Relaxed structures: I4/mcm Ba3SiO5(112) on C2221 Y3TaO7(100)

1 cell of Ba3SiO5(112) on 1 of Y3TaO7(100), with [11-1] along [001]; the film is strained by +2.1% and −2.4% in the plane and +0.2% along its normal. The learned potential PET-MAD placed the film on the substrate, for up to three pairs of terminations. DFT then relaxed up to 6 Å on each side of the interface, with the rest of the substrate held and the rest of the film rigid, and the same atoms of each slab alone.

The interface (30 Ba, 120 O, 10 Si, 10 Ta and 30 Y atoms), relaxed in r2SCAN+rVV10:
200
Lattice="7.4245 0 0 0 10.4666 0 0 0 51.2" pbc="T T F"
O 0.417 5.603 6.792
Y 1.812 3.133 7.002
O 3.75 4.046 7.079
Y 1.044 7.568 7.39
O 2.958 6.765 7.546
O 7.15 3.183 7.793
O 2.068 1.515 8.296
O 5.77 9.064 8.401
Ta 7.237 4.912 8.486
Ta 3.646 5.288 8.485
O 5.526 5.796 8.563
O 1.766 9.24 8.623
O 1.81 4.463 8.739
Y 3.766 0.016 8.898
Y 7.321 0.11 8.949
O 5.46 1.238 8.888
O 0.405 6.81 9.319
O 3.897 3.983 10.1
Y 5.637 7.655 10.066
O 3.588 6.558 10.178
O 7.236 4.234 10.349
Y 1.845 2.888 10.369
Y 5.592 2.62 10.525
Y 1.927 7.981 10.568
O 0.251 1.337 10.812
O 4.019 9.201 10.823
O 7.19 9.177 10.829
O 3.355 1.291 10.917
Y 3.761 5.263 12.089
Ta 0 0 12.333
Ta 3.712 0 12.318
O 5.568 0.704 12.326
O 5.568 3.781 12.326
O 1.856 3.882 12.326
O 5.568 6.585 12.326
O 1.856 6.686 12.326
O 1.856 9.762 12.326
Y 0 5.233 12.52
O 0.308 1.335 13.698
O 7.117 9.132 13.698
O 3.524 1.288 13.849
O 3.9 9.179 13.849
Y 5.622 2.433 14.06
Y 1.802 8.034 14.06
Y 1.91 2.801 14.316
Y 5.515 7.666 14.316
O 7.236 3.945 14.528
O 0.188 6.521 14.528
O 4.02 3.898 14.679
O 3.405 6.568 14.679
Y 3.712 0 15.856
Ta 3.712 5.233 16.044
O 5.568 1.351 16.051
O 1.856 1.453 16.051
O 1.856 4.529 16.051
Ta 0 5.233 16.059
O 5.568 5.938 16.051
O 5.568 9.014 16.051
O 1.856 9.116 16.051
Y 0 0 16.246
O 7.117 3.898 17.424
O 0.308 6.568 17.424
O 3.9 3.945 17.575
O 3.524 6.521 17.575
Y 1.802 2.801 17.786
Y 5.622 7.666 17.786
Y 5.515 2.433 18.042
Y 1.91 8.034 18.042
O 0.188 1.288 18.253
O 7.236 9.179 18.253
O 3.405 1.335 18.405
O 4.02 9.132 18.405
Y 3.712 5.233 19.582
Ta 3.714 0.005 19.74
O 5.595 3.788 19.737
O 1.847 6.662 19.726
Ta 7.419 0.005 19.766
O 5.571 0.717 19.772
O 1.835 3.846 19.772
O 5.588 6.61 19.776
O 1.849 9.755 19.804
Y 0.006 5.227 19.966
O 0.272 1.294 21.226
O 7.082 9.21 21.234
O 3.475 1.302 21.255
O 3.996 9.187 21.264
Y 5.578 2.557 21.515
Y 1.856 7.933 21.506
Y 1.873 2.859 21.834
Y 5.552 7.612 21.817
O 3.918 3.956 21.923
O 0.196 6.521 21.924
O 7.247 3.966 21.954
O 3.516 6.557 21.968
Y 3.678 10.459 23.06
Y 0.003 0.012 23.213
O 1.828 9.184 23.318
Ta 3.732 5.232 23.441
O 5.593 5.912 23.45
O 5.513 1.345 23.487
O 1.862 1.356 23.539
O 1.883 4.613 23.481
Ta 0.054 5.294 23.565
O 5.529 8.965 23.762
O 4.136 3.862 24.74
O 7.108 3.868 24.776
O 0.254 6.743 24.753
O 3.527 6.568 24.86
Y 5.672 2.471 25.428
Y 5.56 7.433 25.372
Ba 1.923 2.573 25.677
Ba 1.945 8.421 25.796
O 7.078 0.625 26.046
O 4.349 8.217 27.048
Ba 3.557 5.258 27.102
O 4.364 2.538 27.22
O 6.23 5.817 27.176
O 1.907 0.342 27.473
O 1.012 4.112 27.493
O 1.386 6.715 27.531
Si 0.27 0.325 27.567
Si 0.305 5.538 27.801
Ba 4.461 0.123 28.025
O 7.168 9.386 28.223
O 7.149 1.495 28.572
Ba 5.708 3.484 29.433
O 0.049 5.548 29.436
Ba 5.63 7.429 29.37
Ba 1.896 2.78 29.637
Ba 1.861 8.054 29.676
O 3.451 5.434 29.773
O 4.294 1.542 30.731
O 4.267 9.368 30.704
Ba 6.813 0.203 30.898
O 1.981 0.233 31.083
Si 3.583 0.223 31.399
O 7.326 2.837 31.405
Si 3.634 5.443 31.404
O 7.317 8.088 31.388
O 5.224 5.447 31.713
Ba 0.368 5.445 31.916
O 2.907 4.13 32.078
O 2.905 6.763 32.073
O 3.748 0.21 33.04
Ba 1.577 2.127 33.304
Ba 5.289 2.843 33.307
Ba 5.289 8.048 33.304
Ba 1.576 8.763 33.307
O 6.83 0.21 33.57
O 0.25 4.13 34.533
O 0.246 6.762 34.535
Ba 2.785 5.445 34.695
O 5.354 5.442 34.898
Si 6.994 0.212 35.202
O 3.262 2.83 35.202
Si 6.957 5.445 35.202
O 3.264 8.061 35.203
O 1.172 0.213 35.507
Ba 3.74 0.212 35.71
O 6.277 1.53 35.867
O 6.279 9.363 35.872
O 7.12 5.444 36.834
Ba 1.237 2.815 37.098
Ba 4.949 3.529 37.102
Ba 4.949 7.36 37.098
Ba 1.237 8.076 37.101
O 2.779 5.444 37.365
O 3.618 1.529 38.33
O 3.623 9.364 38.328
Ba 6.158 0.211 38.49
O 1.302 0.209 38.692
Si 2.905 0.211 38.997
O 6.637 2.828 38.997
Si 2.942 5.446 38.997
O 6.634 8.063 38.997
O 4.549 5.458 39.288
Ba 7.141 5.433 39.456
O 2.253 4.124 39.688
O 2.24 6.762 39.68
O 3.073 0.199 40.642
Ba 4.631 2.827 40.798
Ba 0.883 8.778 40.806
Ba 4.597 7.962 40.896
Ba 0.91 2.176 41.031
O 6.293 0.354 41.086
O 6.915 4.17 41.889
O 6.858 6.8 41.904
Ba 2.094 5.418 42.416
O 4.646 5.365 42.529
Si 6.268 0.195 42.721
Si 6.268 5.467 42.655
O 2.841 2.89 42.948
O 2.176 7.99 42.969
O 5.467 9.296 43.126
O 0.408 0.07 43.177
Ba 3.023 0.058 43.29
O 5.464 1.451 43.358
O 6.72 5.5 44.214
Ba 0.05 8.032 44.251
Ba 4.694 3.458 44.407

The strained slab of I4/mcm Ba3SiO5(112) alone (30 Ba, 50 O and 10 Si atoms), relaxed in r2SCAN+rVV10:
90
Lattice="7.4245 0 0 0 10.4666 0 0 0 32" pbc="T T F"
Ba 1.83 2.148 6.812
O 7.207 0.17 7.001
Ba 6.477 8.103 6.973
O 1.045 4.199 7.835
Ba 3.472 5.581 7.924
O 6.104 5.599 8.029
O 1.05 6.824 8.075
O 4.333 8.152 8.212
O 3.662 2.759 8.274
Si 0.244 5.456 8.48
Si 0.236 0.195 8.563
O 1.859 0.288 8.68
Ba 4.417 0.242 8.835
O 7.028 1.489 9.337
O 7.071 9.324 9.306
O 0.228 5.303 10.116
Ba 5.599 3.486 10.18
Ba 1.907 8.153 10.304
Ba 1.876 2.838 10.409
Ba 5.623 7.34 10.4
O 3.439 5.457 10.56
O 4.236 1.537 11.509
O 4.241 9.371 11.502
Ba 6.771 0.227 11.763
O 1.937 0.214 11.925
Si 3.543 0.219 12.198
O 7.244 2.841 12.241
Si 3.612 5.444 12.204
O 7.312 8.043 12.22
O 5.214 5.444 12.508
Ba 0.357 5.443 12.71
O 2.896 4.128 12.873
O 2.894 6.761 12.868
O 3.737 0.208 13.835
Ba 1.566 2.125 14.099
Ba 5.278 2.841 14.102
Ba 5.278 8.046 14.099
Ba 1.566 8.761 14.102
O 6.82 0.208 14.365
O 0.239 4.128 15.328
O 0.235 6.76 15.33
Ba 2.775 5.442 15.49
O 5.343 5.44 15.693
Si 6.983 0.21 15.997
O 3.251 2.828 15.997
Si 6.946 5.442 15.997
O 3.254 8.059 15.998
O 1.162 0.211 16.302
Ba 3.73 0.21 16.505
O 6.267 1.528 16.662
O 6.269 9.361 16.667
O 7.11 5.442 17.629
Ba 1.226 2.813 17.893
Ba 4.938 3.527 17.897
Ba 4.939 7.358 17.893
Ba 1.226 8.074 17.896
O 2.768 5.442 18.16
O 3.607 1.527 19.125
O 3.612 9.361 19.122
Ba 6.147 0.209 19.285
O 1.291 0.207 19.487
Si 2.894 0.209 19.792
O 6.626 2.825 19.792
Si 2.931 5.444 19.792
O 6.624 8.061 19.792
O 4.538 5.456 20.082
Ba 7.13 5.43 20.251
O 2.243 4.122 20.483
O 2.229 6.76 20.475
O 3.062 0.197 21.437
Ba 4.62 2.825 21.593
Ba 0.873 8.776 21.601
Ba 4.586 7.96 21.691
Ba 0.899 2.174 21.826
O 6.282 0.352 21.881
O 6.904 4.168 22.684
O 6.848 6.798 22.699
Ba 2.083 5.416 23.211
O 4.635 5.363 23.324
Si 6.257 0.192 23.515
Si 6.257 5.465 23.45
O 2.83 2.888 23.743
O 2.165 7.988 23.764
O 5.456 9.294 23.921
O 0.397 0.068 23.972
Ba 3.013 0.056 24.085
O 5.454 1.449 24.153
O 6.709 5.498 25.009
Ba 0.039 8.03 25.046
Ba 4.684 3.456 25.202

The interface (30 Ba, 120 O, 10 Si, 10 Ta and 30 Y atoms), relaxed in r2SCAN+rVV10:
200
Lattice="7.4245 0 0 0 10.4666 0 0 0 51.84" pbc="T T F"
O 3.774 9.032 6.609
Y 2.032 7.79 6.851
O 0.135 6.504 7.035
Y 5.387 7.5 6.965
O 3.511 6.337 7.104
O 4.539 3.683 7.614
O 1.843 4.64 8.508
O 5.846 8.801 8.482
Y 3.717 10.335 8.529
O 1.893 1.14 8.621
Ta 3.817 4.973 8.553
O 1.731 8.833 8.623
Ta 0.07 5.366 8.707
O 5.585 5.987 8.667
O 5.502 1.006 8.908
Y 7.42 10.43 9.032
O 7.055 3.767 9.592
Y 1.805 2.714 10.139
O 3.789 3.909 10.217
O 0.275 6.437 10.187
O 3.564 6.517 10.187
Y 5.551 7.633 10.398
Y 5.457 2.421 10.539
Y 1.97 7.976 10.67
O 3.978 9.224 10.817
O 0.203 1.313 10.876
O 7.219 9.139 10.889
O 3.346 1.372 11.086
Y 3.68 5.197 12.142
Ta 0 0 12.374
Ta 3.712 0 12.358
O 5.568 0.704 12.366
O 5.568 3.781 12.366
O 1.856 3.882 12.366
O 5.568 6.585 12.366
O 1.856 6.686 12.366
O 1.856 9.762 12.366
Y 0 5.233 12.561
O 0.308 1.335 13.738
O 7.117 9.132 13.738
O 3.524 1.288 13.89
O 3.9 9.179 13.89
Y 5.622 2.433 14.101
Y 1.802 8.034 14.101
Y 1.91 2.801 14.357
Y 5.515 7.666 14.357
O 7.236 3.945 14.568
O 0.188 6.521 14.568
O 4.02 3.898 14.719
O 3.405 6.568 14.719
Y 3.712 0 15.897
O 5.568 1.351 16.092
O 1.856 1.453 16.092
O 1.856 4.529 16.092
Ta 0 5.233 16.099
Ta 3.712 5.233 16.084
O 5.568 5.938 16.092
O 5.568 9.014 16.092
O 1.856 9.116 16.092
Y 0 0 16.287
O 7.117 3.898 17.464
O 0.308 6.568 17.464
O 3.9 3.945 17.615
O 3.524 6.521 17.615
Y 1.802 2.801 17.826
Y 5.622 7.666 17.826
Y 5.515 2.433 18.082
Y 1.91 8.034 18.082
O 0.188 1.288 18.294
O 7.236 9.179 18.294
O 3.405 1.335 18.445
O 4.02 9.132 18.445
Y 3.712 5.233 19.622
O 1.82 6.598 19.73
Ta 0.008 0.025 19.812
O 5.576 0.682 19.83
O 5.607 6.536 19.781
O 1.849 9.74 19.809
Ta 3.713 10.461 19.812
O 5.507 3.732 19.929
O 1.902 3.803 19.947
Y 0.026 5.133 20.108
O 0.319 1.295 21.234
O 7.146 9.149 21.247
O 3.953 9.108 21.256
O 3.513 1.27 21.357
Y 1.765 7.931 21.415
Y 5.608 2.371 21.676
Y 5.601 7.598 21.77
O 3.477 6.362 21.866
O 0.18 6.448 21.986
Y 1.911 2.707 22.131
O 7.248 3.847 22.171
O 4.09 3.648 22.783
O 1.948 8.968 23.284
Y 3.723 10.37 23.268
Ta 3.66 5.373 23.423
Y 0.042 10.337 23.407
O 5.632 1.117 23.506
O 5.544 5.95 23.545
O 1.847 1.187 23.643
O 5.44 8.824 23.573
O 1.859 4.67 23.674
Ta 7.324 5.084 23.708
O 0.295 6.628 24.913
O 3.469 6.497 24.979
O 6.934 3.961 25.101
Y 1.897 8.155 25.224
Y 5.752 7.776 25.358
O 0.005 9.331 25.451
O 3.682 9.636 25.823
Ba 5.414 1.744 26.12
Ba 1.685 5.169 26.678
O 3.936 3.608 27.105
O 2.522 7.908 27.38
Si 3.703 9.065 27.41
O 5.21 8.425 27.55
Ba 0.356 9.354 28.048
O 6.86 1.255 28.287
O 7.408 6.226 28.475
Si 3.445 3.687 28.644
O 3.338 10.079 28.618
O 1.816 3.638 28.802
Ba 6.612 3.77 28.838
O 3.957 5.099 29.318
O 4.101 2.509 29.54
Ba 5.486 7.044 29.961
Ba 5.364 0.459 30.233
Ba 1.738 1.374 30.326
Ba 1.672 6.247 30.38
O 0.255 9.032 30.597
O 6.795 2.477 31.526
O 6.792 5.117 31.519
Ba 4.291 3.862 31.791
O 1.672 3.807 31.947
O 3.713 1.1 32.219
Si 0.059 3.797 32.208
O 3.771 6.533 32.179
Si 7.424 9.036 32.216
O 5.822 9.038 32.514
Ba 3.254 9.037 32.717
O 0.715 7.721 32.88
O 0.717 10.354 32.875
O 7.298 3.802 33.842
Ba 5.758 1.173 34.105
Ba 2.046 1.887 34.109
Ba 2.045 5.718 34.105
Ba 5.758 6.434 34.109
O 4.216 3.802 34.372
O 3.372 7.722 35.335
O 3.376 10.354 35.337
Ba 0.836 9.036 35.497
O 5.692 9.034 35.699
O 0.357 1.186 36.005
Si 4.053 3.804 36.004
O 0.36 6.421 36.004
Si 4.089 9.036 36.004
O 2.449 3.804 36.309
Ba 7.306 3.803 36.512
O 4.767 2.488 36.674
O 4.769 5.121 36.669
O 3.926 9.035 37.636
Ba 6.097 0.485 37.9
Ba 2.385 1.201 37.903
Ba 2.385 6.406 37.9
Ba 6.097 7.121 37.904
O 0.843 9.035 38.167
O 7.424 2.488 39.129
O 0.004 5.12 39.132
Ba 4.888 3.803 39.291
O 2.32 3.8 39.494
O 4.412 1.188 39.799
Si 0.717 3.803 39.799
O 4.409 6.419 39.799
Si 0.68 9.037 39.798
O 6.498 9.049 40.089
Ba 3.906 9.024 40.258
O 1.369 7.715 40.489
O 1.382 10.353 40.482
O 0.549 3.79 41.444
Ba 2.739 1.903 41.608
Ba 6.415 6.418 41.6
Ba 6.449 1.086 41.698
Ba 2.712 5.768 41.832
O 4.753 3.945 41.887
O 4.131 7.762 42.69
O 4.188 10.392 42.706
Ba 1.528 9.01 43.218
O 6.401 8.956 43.331
Si 4.778 3.786 43.522
Si 4.778 9.058 43.457
O 0.781 6.481 43.749
O 1.446 1.114 43.771
O 5.58 2.421 43.928
O 3.214 3.661 43.979
Ba 0.599 3.65 44.091
O 5.582 5.043 44.159
O 4.326 9.091 45.016
Ba 3.572 1.157 45.052
Ba 6.352 7.049 45.209
